Relaxed structures from a DFT study of these cases:
- an O vacancy with added N near the interface of amorphous Al2O3 on amorphous InGa3Zn2O8
- an O vacancy near the interface of amorphous Al2O3 on amorphous InGa3Zn2O8

They can include metastable forms and reference structures, such as a clean host or a free molecule. Learned potentials proposed many of the starting structures, and made any amorphous part.

A periodic cell (Al52Ga30In10NO157Zn20, net moment 1 μB), relaxed in r2SCAN:
270
Lattice="11 0 0 0 11 0 0 0 25.3497" pbc="T T T"
Ga 8.355 3.906 0.232
O 7.857 9.377 0.226
O 0.273 9.905 0.284
In 2.505 3.9 0.434
Zn 7.554 0.33 0.715
Zn 3.594 0.674 0.679
O 5.605 7.195 0.744
Ga 9.576 9.09 0.928
Ga 5.532 5.235 0.961
Ga 3.424 7.34 1.004
O 5.778 3.191 1.207
O 3.674 5.468 1.158
O 8.937 5.464 1.163
O 1.502 7.726 1.198
In 10.971 6.189 1.251
O 8.966 2.822 1.615
O 2.978 2.286 1.674
Zn 10.912 2.864 1.698
O 3.28 10.099 1.724
O 0.348 0.983 1.766
Zn 1.429 9.706 1.904
O 8.971 10.554 2.135
O 6.26 0.349 2.181
O 0.773 4.46 2.323
O 9.853 7.797 2.328
Ga 6.025 2.094 2.618
O 5.994 5.503 2.801
Zn 8.29 6.404 2.772
O 3.912 7.815 2.782
O 7.245 7.993 3.115
Ga 10.274 0.374 3.163
Zn 8.677 3.681 3.276
Ga 5.606 7.282 3.326
Ga 3.835 9.854 3.447
Ga 2.808 2.006 3.455
In 7.272 10.01 3.47
O 0.366 9.828 3.602
O 4.633 2.538 3.861
O 7.266 2.454 3.94
Zn 4.756 4.573 3.903
O 0.932 6.714 3.871
Ga 10.696 8.07 3.963
O 2.851 0.337 4.128
Ga 1.25 4.806 4.075
O 9.998 1.859 4.28
O 8.709 5.241 4.311
Zn 2.778 7.13 4.323
O 5.403 9.757 4.393
O 1.739 2.941 4.576
O 3.09 5.205 4.673
O 8.654 10.68 4.919
O 2.933 8.907 5.039
Zn 1.589 10.345 5.131
Ga 8.3 1.522 5.206
O 5.138 7.212 5.158
Ga 5.477 2.447 5.558
O 5.889 4.258 5.62
O 10.024 7.997 5.642
O 0.507 4.695 5.822
Zn 10.694 2.901 5.863
Ga 4.602 8.842 5.972
O 6.639 1.134 6.096
In 7.798 4.987 6.215
Zn 4.787 5.85 6.411
O 8.742 2.865 6.496
In 2.429 3.856 6.524
Zn 10.737 6.322 6.592
O 4.034 2.43 6.726
In 9.119 9.576 6.69
O 0.534 10.287 6.687
O 4.524 10.437 6.988
O 7.085 9.16 7.206
O 0.949 2.455 7.438
Ga 6.301 10.807 7.377
O 9.18 5.738 7.491
O 1.326 7.046 7.472
O 6.302 6.005 7.646
O 3.623 5.085 7.745
Zn 1.483 0.574 7.769
O 4.205 8.038 7.788
Ga 0.843 8.738 7.768
O 8.852 0.257 8.059
Ga 4.43 1.918 8.44
In 8.031 2.215 8.476
O 10.108 8.867 8.492
O 6.114 1.169 8.681
Zn 2.876 6.698 8.705
Ga 3.851 9.78 8.671
In 6.176 7.819 8.771
O 3.138 0.734 8.884
Ga 5.446 4.826 8.944
O 2.017 9.532 8.89
O 7.127 3.997 9.085
Ga 0.366 2.728 9.21
Zn 8.778 5.133 9.259
O 9.65 3.225 9.527
O 5.486 9.704 9.619
O 0.255 0.857 9.677
O 4.497 3.292 9.654
O 1.604 3.938 9.845
Ga 9.589 10.923 9.768
Ga 9.506 7.904 9.931
O 4.86 6.294 9.96
O 7.783 7.31 9.975
Zn 1.92 0.052 10.366
O 10.083 6.232 10.369
Zn 6.306 0.24 10.546
O 8.195 1 10.524
O 2.13 6.911 10.627
Ga 3.088 3.336 10.826
O 9.786 9.479 11.004
In 0.751 5.389 11.206
O 3.011 9.79 11.29
O 2.489 1.729 11.51
In 9.118 2.611 11.642
Zn 7.807 6.3 11.724
Ga 4.412 6.367 11.756
Ga 2.199 8.292 11.886
O 5.34 1.024 12.043
O 3.521 4.672 12.039
O 10.949 3.56 12.086
O 8.166 4.461 12.127
O 6.057 6.911 12.403
Zn 3.742 0.106 12.512
N 10.312 1.129 12.823
Ga 1.156 1.487 12.812
Ga 9.843 9.055 12.849
O 3.488 7.48 12.983
O 8.492 7.803 12.97
O 0.634 8.319 12.979
O 0.715 5.638 13.309
Ga 6.169 1.892 13.399
O 2.06 0.01 13.508
Ga 6.734 8.234 13.536
O 8 2.156 13.629
O 5.957 3.699 13.678
Al 0.163 4.058 13.845
Zn 4.077 4.138 13.774
Al 7.825 4.09 13.827
O 6.573 10.03 13.769
O 1.399 2.788 14.036
Al 0.745 7.067 14.276
O 9.731 10.017 14.413
Ga 9.47 0.965 14.606
O 9.545 4.034 14.598
O 7.508 5.608 14.79
Al 3.771 7.514 14.819
O 4.212 5.716 15.019
O 5.528 1.365 15.113
O 5.787 7.616 15.095
O 3.433 9.303 15.116
Al 2.075 10.472 15.161
O 2.12 6.845 15.299
O 10.364 7.288 15.313
Al 6.502 10.851 15.301
O 3.32 3.446 15.53
Al 5.891 5.792 15.624
Al 8.803 6.496 15.709
Al 1.524 2.528 15.823
O 8.1 0.387 15.902
O 10.589 1.926 15.925
O 0.855 4.313 15.861
Al 2.555 5.155 15.867
Al 9.994 9.001 15.931
O 2.342 0.967 16.046
O 0.722 9.668 16.032
O 8.31 8.222 16.081
Al 4.832 2.708 16.164
Al 9.872 3.593 16.385
O 5.863 4.135 16.485
O 5.797 9.814 16.518
Al 6.641 8.22 16.738
Al 4.135 9.361 16.762
O 9.056 5.206 16.932
O 8.17 2.89 16.959
O 4.137 7.652 17.049
O 6.748 6.382 17.178
Al 7.385 4.441 17.364
Al 8.056 1.227 17.474
O 2.659 5.315 17.615
O 2.969 10.212 17.646
O 4.404 1.958 17.663
O 1.647 2.594 17.771
Al 1.214 9.64 17.77
Al 2.776 1.045 17.915
O 10.283 9.137 18.106
O 10.422 3.499 18.202
Al 2.95 6.986 18.161
O 1.494 7.977 18.238
O 6.631 0.633 18.33
Al 1.287 4.354 18.36
O 9.456 0.834 18.482
Al 0.02 1.824 18.515
O 6.945 8.555 18.464
O 0.997 0.236 18.573
O 0.22 5.756 18.597
Al 7.344 6.852 18.934
Al 9.562 5.082 18.957
Al 10.847 7.461 18.959
O 7.608 4.799 19.088
O 9.09 6.889 19.091
Al 5.232 1.577 19.213
Al 9.548 10.265 19.344
Al 6.475 10.081 19.38
O 3.492 0.958 19.671
O 4.821 9.369 19.653
O 3.545 6.812 19.793
O 6.057 2.93 20.134
O 1.973 4.262 20.084
O 6.051 6.457 20.09
O 0.565 1.918 20.238
O 8.055 10.095 20.231
Al 1.081 0.173 20.472
Al 6.238 4.718 20.528
O 5.807 0.48 20.625
Al 4.997 7.846 20.644
O 2.2 9.763 20.593
O 9.878 4.72 20.681
O 0.281 7.519 20.682
Al 3.878 10.494 20.677
Al 3.028 5.509 20.839
O 10.537 10.34 20.77
Al 1.388 3.042 21.254
O 4.46 4.616 21.399
Al 6.659 1.834 21.487
Al 0.13 5.85 21.542
Al 1.821 8.169 21.539
O 6.34 8.592 21.625
O 1.885 6.263 21.945
O 3.681 8.211 21.893
Al 7.698 9.582 21.895
O 8.339 2.357 21.979
O 7.274 4.894 22.036
Al 8.962 4.227 22.151
O 1.096 0.426 22.271
O 2.771 2.461 22.259
O 0.49 3.984 22.407
O 4.006 10.944 22.487
Al 10.717 10.194 22.59
Al 4.212 3.407 22.671
O 9.188 9.069 22.722
O 9.862 6.049 22.773
O 7.191 0.109 22.858
O 5.706 2.473 22.85
Al 2.569 0.834 23.049
O 0.908 8.849 23.043
O 5.075 6.396 23.45
Al 8.525 1.368 23.468
Al 6.651 5.776 23.451
Al 4.285 7.917 23.494
Al 5.462 10.81 23.534
Al 9.318 7.486 23.555
O 10.029 0.487 23.88
O 9.316 3.781 23.951
Al 0.082 3.976 24.083
O 7.65 7.12 24.053
O 5.45 9.151 24.159
O 4.097 3.497 24.432
O 2.953 8.022 24.645
O 2.15 0.561 24.703
Al 5.754 2.606 24.773
O 6.688 4.587 24.833
Al 1.125 8.399 24.787
O 5.169 0.875 24.906
O 7.581 1.924 24.873
O 0.964 5.177 25.006
O 10.336 7.711 24.995
O 0.552 2.604 25.096
Al 6.644 8.201 25.079
Al 0.441 0.759 25.239

A periodic cell (Al52Ga30In10NO157Zn20, net moment 1 μB), relaxed in r2SCAN:
270
Lattice="11 0 0 0 11 0 0 0 25.3497" pbc="T T T"
O 7.848 9.376 0.208
Ga 8.32 3.905 0.276
O 0.266 9.911 0.275
In 2.495 3.906 0.446
Zn 7.51 0.31 0.652
Zn 3.596 0.669 0.685
O 5.586 7.202 0.712
Ga 9.569 9.096 0.913
Ga 5.521 5.247 0.957
Ga 3.423 7.355 0.999
O 3.666 5.479 1.149
O 8.944 5.47 1.125
O 5.797 3.206 1.206
In 10.98 6.197 1.241
O 1.501 7.737 1.182
O 8.986 2.827 1.627
O 2.994 2.285 1.669
Zn 10.926 2.862 1.719
O 3.287 10.077 1.704
O 0.355 0.983 1.776
Zn 1.429 9.713 1.895
O 8.972 10.555 2.112
O 6.261 0.353 2.163
O 0.804 4.461 2.296
O 9.848 7.79 2.296
Ga 6.034 2.095 2.612
O 5.997 5.518 2.789
Zn 8.288 6.39 2.761
O 3.915 7.808 2.78
O 7.249 7.993 3.078
Ga 10.262 0.366 3.165
Zn 8.707 3.65 3.311
Ga 5.611 7.295 3.334
Ga 3.843 9.84 3.43
In 7.281 10.011 3.442
Ga 2.825 2.01 3.45
O 0.368 9.824 3.585
O 0.948 6.71 3.818
O 7.272 2.444 3.937
O 4.645 2.545 3.855
Zn 4.777 4.58 3.907
Ga 10.702 8.059 3.924
O 2.868 0.334 4.1
Ga 1.264 4.808 4.057
O 9.998 1.873 4.267
O 8.708 5.236 4.301
Zn 2.776 7.131 4.337
O 5.416 9.737 4.367
O 1.748 2.946 4.559
O 3.102 5.208 4.673
O 8.678 10.679 4.885
O 2.944 8.911 5.028
Zn 1.603 10.356 5.107
Ga 8.303 1.51 5.205
O 5.15 7.21 5.161
Ga 5.488 2.446 5.554
O 5.902 4.258 5.615
O 9.983 7.959 5.567
O 0.508 4.705 5.793
Zn 10.693 2.92 5.862
Ga 4.615 8.843 5.966
O 6.638 1.115 6.074
In 7.806 4.99 6.218
Zn 4.795 5.854 6.417
O 8.746 2.848 6.492
In 2.439 3.88 6.508
Zn 10.731 6.339 6.58
O 4.037 2.444 6.713
In 9.115 9.546 6.651
O 0.54 10.287 6.651
O 4.516 10.439 6.966
O 7.071 9.16 7.162
O 1.404 7.032 7.349
O 0.968 2.485 7.422
Ga 6.291 10.804 7.372
O 9.216 5.672 7.499
O 6.315 6.005 7.641
Zn 1.462 0.58 7.75
Ga 0.885 8.712 7.692
O 3.64 5.088 7.758
O 4.212 8.037 7.788
O 8.871 0.23 8.046
O 10.124 8.632 8.28
Ga 4.418 1.932 8.431
In 8.043 2.219 8.472
O 6.111 1.188 8.653
Zn 2.861 6.697 8.707
Ga 3.842 9.785 8.654
In 6.182 7.829 8.755
O 3.134 0.734 8.86
Ga 5.446 4.832 8.947
O 2.005 9.526 8.855
O 7.117 3.987 9.077
Ga 0.392 2.764 9.191
Zn 8.738 5.123 9.276
O 9.669 3.222 9.532
O 0.285 0.887 9.613
O 5.498 9.731 9.576
O 4.495 3.295 9.654
Ga 9.512 7.884 9.819
Ga 9.596 10.985 9.759
O 1.626 3.956 9.874
O 7.783 7.31 9.935
O 4.891 6.312 9.978
Zn 1.917 0.052 10.339
O 9.993 6.219 10.436
Zn 6.3 0.265 10.506
O 8.181 1.046 10.49
O 2.031 6.923 10.581
O 9.845 9.455 10.773
Ga 3.114 3.358 10.861
In 0.693 5.381 11.202
O 3.027 9.803 11.249
O 2.534 1.733 11.53
In 9.205 2.533 11.665
Ga 4.587 6.381 11.792
Zn 8.031 6.424 11.768
Ga 2.218 8.289 11.838
O 5.414 1.017 12.06
O 10.987 3.498 12.096
O 8.275 4.473 12.135
O 3.667 4.674 12.062
N 10.45 0.548 12.318
Zn 3.785 0.12 12.48
O 6.222 6.938 12.457
Ga 1.137 1.347 12.749
Ga 10 9.521 12.715
O 3.577 7.513 12.907
O 8.614 8.132 12.9
O 0.668 8.407 12.96
O 0.615 5.637 13.295
Ga 6.334 1.733 13.45
O 2.162 10.989 13.536
O 8.216 1.887 13.624
Ga 6.867 8.335 13.563
O 6.166 3.569 13.692
Zn 4.303 4.111 13.754
Al 7.884 4.192 13.814
Al 0.153 4.02 13.864
O 6.554 10.116 13.879
O 1.183 2.572 14.065
Al 0.706 7.108 14.214
O 9.759 10.163 14.525
O 9.517 3.968 14.624
Al 3.796 7.52 14.742
O 7.548 5.679 14.789
Ga 9.309 0.932 14.9
O 4.271 5.724 14.956
O 5.834 7.666 15.11
O 5.541 1.389 15.163
O 2.139 6.824 15.176
O 3.463 9.268 15.158
Al 2.122 10.451 15.182
O 10.375 7.303 15.334
O 3.332 3.433 15.433
Al 6.412 10.852 15.441
Al 5.916 5.863 15.635
Al 1.537 2.506 15.812
O 0.877 4.284 15.75
Al 2.562 5.152 15.784
Al 8.816 6.537 15.773
Al 10.026 9.018 15.937
O 10.508 1.888 16.03
O 0.761 9.641 16.046
O 7.988 0.347 16.1
O 2.354 0.957 16.069
O 8.332 8.263 16.116
Al 4.82 2.731 16.187
Al 9.813 3.568 16.416
O 5.848 4.18 16.474
O 5.752 9.791 16.633
Al 6.668 8.242 16.785
Al 4.108 9.281 16.831
O 9.047 5.194 16.942
O 8.117 2.886 17.012
O 4.14 7.574 17.076
O 6.785 6.397 17.192
Al 7.355 4.458 17.386
O 2.631 5.286 17.547
Al 7.984 1.251 17.623
O 4.382 2 17.695
O 1.63 2.601 17.747
O 2.954 10.199 17.661
Al 1.212 9.629 17.79
Al 2.763 1.037 17.922
O 10.292 9.143 18.134
O 10.413 3.503 18.199
Al 2.927 6.933 18.158
O 1.494 7.959 18.247
O 6.562 0.627 18.412
Al 1.29 4.346 18.361
O 9.432 0.853 18.541
Al 0.003 1.818 18.502
O 6.955 8.542 18.522
O 0.981 0.239 18.564
O 0.225 5.752 18.585
Al 9.566 5.082 18.949
Al 7.341 6.84 18.982
Al 10.847 7.456 18.971
O 7.6 4.79 19.107
O 9.092 6.879 19.089
Al 5.187 1.575 19.265
Al 9.536 10.269 19.368
Al 6.431 10.044 19.456
O 4.759 9.339 19.62
O 3.435 0.959 19.682
O 3.525 6.771 19.788
O 1.974 4.255 20.081
O 6.027 6.422 20.102
O 0.557 1.925 20.224
O 6.065 2.877 20.194
O 8.041 10.156 20.255
Al 1.076 0.179 20.468
Al 6.22 4.673 20.55
Al 4.971 7.827 20.618
O 2.178 9.759 20.596
O 5.701 0.432 20.657
O 9.885 4.735 20.672
O 0.261 7.501 20.701
Al 3.868 10.487 20.684
O 10.535 10.339 20.781
Al 3.02 5.496 20.861
Al 1.391 3.029 21.249
O 4.449 4.595 21.407
Al 1.803 8.176 21.543
O 6.345 8.623 21.524
Al 6.668 1.716 21.572
Al 0.127 5.835 21.563
O 3.669 8.202 21.877
Al 7.675 9.63 21.917
O 8.349 2.383 21.951
O 7.273 4.899 22.04
O 1.874 6.256 21.961
Al 8.948 4.234 22.108
O 1.076 0.452 22.268
O 2.765 2.461 22.268
O 0.482 3.973 22.399
O 3.961 10.925 22.509
Al 10.697 10.223 22.601
Al 4.211 3.395 22.685
O 9.17 9.09 22.737
O 7.101 0.149 22.797
O 9.841 5.99 22.814
O 5.703 2.474 22.876
O 0.893 8.867 23.038
Al 2.548 0.836 23.057
Al 6.64 5.783 23.445
O 5.065 6.398 23.416
Al 9.311 7.485 23.546
Al 4.271 7.915 23.481
Al 5.438 10.816 23.525
Al 8.732 1.717 23.563
O 10.053 0.562 23.91
O 9.321 3.606 23.933
O 7.639 7.133 24.026
Al 0.094 3.97 24.079
O 5.453 9.144 24.119
O 4.091 3.497 24.445
O 2.945 8.029 24.631
O 2.148 0.56 24.712
Al 5.743 2.599 24.778
O 6.696 4.609 24.83
Al 1.119 8.41 24.779
O 5.177 0.862 24.922
O 7.57 1.959 24.892
O 0.952 5.189 24.985
O 10.335 7.716 24.975
O 0.581 2.619 25.109
Al 6.634 8.205 25.061
Al 0.451 0.766 25.26

A periodic cell (Al52Ga30In10NO157Zn20, charge +1), relaxed in r2SCAN:
270
Lattice="11 0 0 0 11 0 0 0 25.3497" pbc="T T T"
Ga 8.354 3.898 0.232
O 7.864 9.384 0.22
O 0.281 9.91 0.282
In 2.507 3.902 0.437
Zn 7.568 0.341 0.717
Zn 3.607 0.671 0.687
O 5.597 7.189 0.717
Ga 9.583 9.094 0.92
Ga 5.533 5.231 0.963
Ga 3.434 7.34 1.008
O 5.788 3.197 1.207
O 3.676 5.466 1.165
O 8.946 5.455 1.156
O 1.511 7.728 1.199
In 10.981 6.188 1.251
O 8.965 2.813 1.617
O 2.993 2.287 1.67
Zn 10.909 2.865 1.699
O 3.297 10.083 1.712
O 0.362 0.988 1.769
Zn 1.442 9.71 1.899
O 8.975 10.559 2.127
O 6.256 0.354 2.169
O 0.785 4.452 2.315
O 9.85 7.793 2.308
Ga 6.018 2.095 2.619
O 5.998 5.503 2.801
Zn 8.293 6.403 2.76
O 3.923 7.808 2.786
O 7.243 7.992 3.091
Ga 10.279 0.374 3.155
Zn 8.665 3.682 3.271
Ga 5.612 7.276 3.341
Ga 2.809 2.008 3.448
Ga 3.848 9.845 3.437
In 7.267 10.007 3.445
O 0.367 9.825 3.587
O 0.935 6.705 3.845
O 4.63 2.543 3.865
O 7.258 2.454 3.942
Zn 4.753 4.577 3.901
Ga 10.702 8.065 3.932
O 2.865 0.335 4.106
Ga 1.25 4.802 4.069
O 9.995 1.849 4.278
O 8.704 5.241 4.306
Zn 2.772 7.128 4.321
O 5.41 9.759 4.395
O 1.738 2.936 4.574
O 3.089 5.205 4.684
O 8.627 10.68 4.908
O 2.936 8.904 5.03
Zn 1.6 10.354 5.102
Ga 8.295 1.523 5.199
O 5.155 7.209 5.169
Ga 5.466 2.456 5.564
O 5.88 4.264 5.624
O 9.996 7.971 5.588
Zn 10.696 2.893 5.845
O 0.496 4.689 5.811
Ga 4.603 8.838 5.967
O 6.64 1.16 6.125
In 7.79 4.995 6.205
Zn 4.777 5.853 6.417
O 8.741 2.868 6.491
In 2.424 3.86 6.518
Zn 10.714 6.319 6.564
In 9.071 9.537 6.636
O 4.025 2.428 6.737
O 0.544 10.295 6.652
O 4.497 10.433 6.984
O 7.039 9.151 7.191
O 0.942 2.453 7.43
O 1.345 7.026 7.401
Ga 6.273 10.803 7.359
O 9.163 5.748 7.504
Zn 1.494 0.575 7.727
O 6.292 5.994 7.665
Ga 0.861 8.723 7.683
O 3.62 5.075 7.76
O 4.185 8.024 7.782
O 8.828 0.227 8.031
O 10.1 8.739 8.319
In 7.99 2.187 8.434
Ga 4.405 1.902 8.452
O 6.085 1.139 8.695
Zn 2.836 6.689 8.698
Ga 3.821 9.765 8.661
In 6.141 7.815 8.771
O 3.106 0.719 8.888
Ga 5.405 4.811 8.934
O 1.989 9.503 8.867
O 7.081 3.955 9.083
Ga 0.34 2.708 9.191
Zn 8.739 5.047 9.232
O 9.614 3.178 9.522
O 5.428 9.678 9.646
O 0.22 0.854 9.674
O 4.462 3.277 9.668
Ga 9.561 10.923 9.721
Ga 9.489 7.831 9.758
O 1.559 3.929 9.852
O 4.831 6.283 9.972
O 7.745 7.391 9.996
Zn 1.856 0.012 10.338
O 9.969 6.178 10.392
Zn 6.27 0.206 10.548
O 8.171 0.946 10.534
O 1.992 6.899 10.598
Ga 3.049 3.329 10.83
O 9.863 9.41 10.802
In 0.669 5.351 11.192
O 2.93 9.771 11.299
O 2.442 1.721 11.515
In 9.086 2.547 11.634
Zn 7.896 6.324 11.698
Ga 4.478 6.338 11.773
Ga 2.162 8.242 11.866
O 5.283 1.025 12.03
O 3.492 4.677 12.042
O 10.945 3.437 12.086
O 8.199 4.458 12.121
O 6.122 6.888 12.416
Zn 3.664 0.123 12.47
Ga 9.876 9.094 12.628
Ga 1.097 1.497 12.815
N 10.256 1.038 12.943
O 3.504 7.465 12.939
O 8.55 7.888 13.01
O 0.598 8.311 13.006
O 0.517 5.631 13.301
Ga 6.076 1.923 13.373
O 2.009 0.02 13.512
Ga 6.751 8.26 13.509
O 7.908 2.179 13.602
O 9.87 10.686 13.565
O 5.914 3.738 13.663
O 6.573 10.048 13.747
Al 0.113 4.01 13.819
Al 7.788 4.102 13.796
Zn 4.022 4.153 13.78
O 1.383 2.792 14.059
Al 0.641 7.046 14.29
O 9.514 3.858 14.608
Ga 9.36 1.358 14.678
O 7.534 5.618 14.763
Al 3.731 7.505 14.767
O 4.21 5.734 15.028
O 5.538 1.395 15.117
O 5.807 7.635 15.081
O 3.353 9.276 15.114
Al 2.008 10.474 15.148
O 2.082 6.814 15.23
Al 6.521 10.879 15.267
O 3.311 3.459 15.547
O 10.354 7.246 15.472
Al 5.904 5.812 15.597
Al 1.53 2.532 15.842
Al 8.711 6.523 15.795
O 8.155 0.39 15.857
O 0.826 4.316 15.9
Al 2.532 5.164 15.878
O 10.619 1.944 16.027
O 0.604 9.701 16.049
O 2.32 0.952 16.057
O 8.334 8.33 16.095
Al 4.841 2.735 16.171
Al 9.941 3.634 16.433
Al 10.056 8.812 16.355
O 5.882 4.166 16.485
O 5.787 9.847 16.477
Al 6.629 8.267 16.729
Al 4.13 9.365 16.721
O 9.065 5.183 16.926
O 8.188 2.857 16.964
O 6.859 6.429 17.107
O 4.159 7.662 17.057
Al 7.412 4.398 17.367
Al 8.07 1.196 17.478
O 2.661 5.333 17.619
O 2.984 10.213 17.638
O 4.419 1.969 17.661
O 1.666 2.599 17.786
Al 1.271 9.662 17.8
Al 2.795 1.057 17.921
O 10.427 3.501 18.245
Al 2.972 6.997 18.172
O 1.488 7.975 18.213
O 10.274 9.102 18.17
O 6.642 0.608 18.319
Al 1.312 4.352 18.39
O 9.468 0.808 18.485
Al 0.027 1.82 18.514
O 6.952 8.566 18.455
O 1.001 0.232 18.582
O 0.233 5.744 18.617
Al 7.357 6.859 18.928
Al 9.572 5.07 18.992
Al 10.881 7.424 19.026
O 7.618 4.809 19.075
O 9.108 6.888 19.076
Al 5.247 1.571 19.212
Al 6.474 10.074 19.408
Al 9.546 10.28 19.397
O 3.505 0.948 19.662
O 4.821 9.363 19.653
O 3.537 6.82 19.809
O 6.076 2.926 20.122
O 1.989 4.263 20.101
O 6.045 6.453 20.053
O 0.576 1.917 20.24
O 8.056 10.094 20.252
Al 1.091 0.176 20.49
Al 6.232 4.716 20.53
O 5.819 0.477 20.617
Al 5.004 7.844 20.65
O 2.197 9.755 20.579
O 9.884 4.725 20.707
O 0.3 7.502 20.724
Al 3.879 10.483 20.683
O 10.552 10.336 20.791
Al 3.041 5.512 20.86
Al 1.402 3.035 21.265
O 4.474 4.609 21.388
Al 6.668 1.829 21.491
Al 0.157 5.822 21.601
Al 1.839 8.171 21.569
O 6.363 8.583 21.599
O 3.693 8.236 21.897
Al 7.705 9.579 21.921
O 8.345 2.358 21.97
O 7.275 4.903 22.029
O 1.913 6.264 21.977
Al 8.951 4.223 22.16
O 1.113 0.43 22.279
O 2.787 2.459 22.258
O 0.519 3.997 22.415
O 4.016 10.947 22.483
Al 10.728 10.198 22.617
Al 4.224 3.41 22.674
O 9.2 9.066 22.731
O 5.715 2.475 22.845
O 9.87 6.035 22.804
O 7.196 0.116 22.855
Al 2.586 0.839 23.06
O 0.925 8.858 23.053
O 5.076 6.396 23.405
Al 8.541 1.388 23.473
Al 6.651 5.78 23.452
Al 4.293 7.918 23.5
Al 5.468 10.817 23.538
Al 9.323 7.482 23.569
O 10.038 0.494 23.88
O 9.321 3.751 23.945
Al 0.085 3.975 24.09
O 7.651 7.124 24.052
O 5.466 9.153 24.146
O 4.105 3.505 24.431
O 2.961 8.02 24.646
O 2.162 0.562 24.709
Al 5.758 2.613 24.774
O 6.691 4.587 24.826
Al 1.136 8.399 24.796
O 5.169 0.883 24.902
O 7.582 1.93 24.872
O 0.968 5.18 25.004
O 10.348 7.715 24.995
O 0.562 2.605 25.097
Al 6.651 8.207 25.083
Al 0.455 0.763 25.247
